Relaxed crystal structures

TiMn2 (P63/mmc), no spin, relaxed in r2SCAN:
{"group": "P6_3/mmc", "cell": {"a": 4.697, "c": 7.763}, "sites": [["Ti", "4f", "1/3", "2/3", 0.0625], ["Mn", "2a", 0, 0, 0], ["Mn", "6h", 0.8276, 0.6552, 0.25]]}

Ti2MnRh (P4/mmm), no spin, relaxed in r2SCAN:
{"group": "P4/mmm", "cell": {"a": 3.01, "c": 6.075}, "sites": [["Mn", "1a", 0, 0, 0], ["Rh", "1b", 0, 0, 0.5], ["Ti", "2h", 0.5, 0.5, 0.2345]]}

TiMn2 (Fd-3m), no spin, relaxed in r2SCAN:
{"group": "Fd-3m", "origin": 2, "cell": {"a": 6.673}, "sites": [["Ti", "8a", 0.125, 0.125, 0.125], ["Mn", "16d", 0.5, 0.5, 0.5]]}

Ti4CrMn6Fe (P-3m1), relaxed in r2SCAN:
{"group": "P-3m1", "cell": {"a": 5.046, "c": 7.653}, "sites": [["Ti", "2d", "1/3", "2/3", 0.061], ["Ti", "2d", "1/3", "2/3", 0.4365], ["Fe", "1a", 0, 0, 0], ["Cr", "1b", 0, 0, 0.5], ["Mn", "6i", 0.8313, 0.1687, 0.2525]]}

Ti4Mn6NiSi (P-3m1), relaxed in r2SCAN:
{"group": "P-3m1", "cell": {"a": 5.06, "c": 7.74}, "sites": [["Ti", "2d", "1/3", "2/3", 0.0588], ["Ti", "2d", "1/3", "2/3", 0.4384], ["Ni", "1a", 0, 0, 0], ["Si", "1b", 0, 0, 0.5], ["Mn", "6i", 0.8313, 0.1687, 0.2464]]}

Ti4CrMn6Fe (R-3m), relaxed in r2SCAN:
{"group": "R-3m", "cell": {"a": 5.009, "c": 23.017}, "sites": [["Fe", "3a", 0, 0, 0], ["Cr", "3b", 0, 0, 0.5], ["Ti", "6c", 0, 0, 0.188], ["Ti", "6c", 0, 0, 0.3126], ["Mn", "18h", 0.502, 0.498, 0.2487]]}

Ti2ReMn3 (P63/mmc), relaxed in r2SCAN:
{"group": "P6_3/mmc", "cell": {"a": 4.889, "c": 8.229}, "sites": [["Ti", "4f", "1/3", "2/3", 0.0668], ["Re", "2a", 0, 0, 0], ["Mn", "6h", 0.8271, 0.6542, 0.25]]}

Ti4VMn6Co (R-3m), relaxed in r2SCAN:
{"group": "R-3m", "cell": {"a": 5.074, "c": 23.104}, "sites": [["Co", "3a", 0, 0, 0], ["V", "3b", 0, 0, 0.5], ["Ti", "6c", 0, 0, 0.1887], ["Ti", "6c", 0, 0, 0.3122], ["Mn", "18h", 0.5019, 0.4981, 0.2504]]}
